Relaxed crystal structures

NbBeH (Cmcm), relaxed in r2SCAN:
{"group": "Cmcm", "cell": {"a": 3.442, "b": 9.339, "c": 3.472}, "sites": [["Nb", "4c", 0, 0.1462, 0.25], ["Be", "4c", 0, 0.4379, 0.25], ["H", "4c", 0, 0.7534, 0.25]]}

MgIrH (P4/mmm), relaxed in r2SCAN:
{"group": "P4/mmm", "cell": {"a": 3.079, "c": 3.458}, "sites": [["Ir", "1a", 0, 0, 0], ["Mg", "1d", 0.5, 0.5, 0.5], ["H", "1b", 0, 0, 0.5]]}

MgPtH (P4/mmm), relaxed in PBEsol:
{"group": "P4/mmm", "cell": {"a": 3.101, "c": 3.575}, "sites": [["Pt", "1a", 0, 0, 0], ["Mg", "1d", 0.5, 0.5, 0.5], ["H", "1b", 0, 0, 0.5]]}

CaSiH (Cmcm), relaxed in r2SCAN:
{"group": "Cmcm", "cell": {"a": 4.124, "b": 12.654, "c": 3.855}, "sites": [["Ca", "4c", 0, 0.161, 0.25], ["Si", "4c", 0, 0.4505, 0.25], ["H", "4c", 0, 0.7462, 0.25]]}
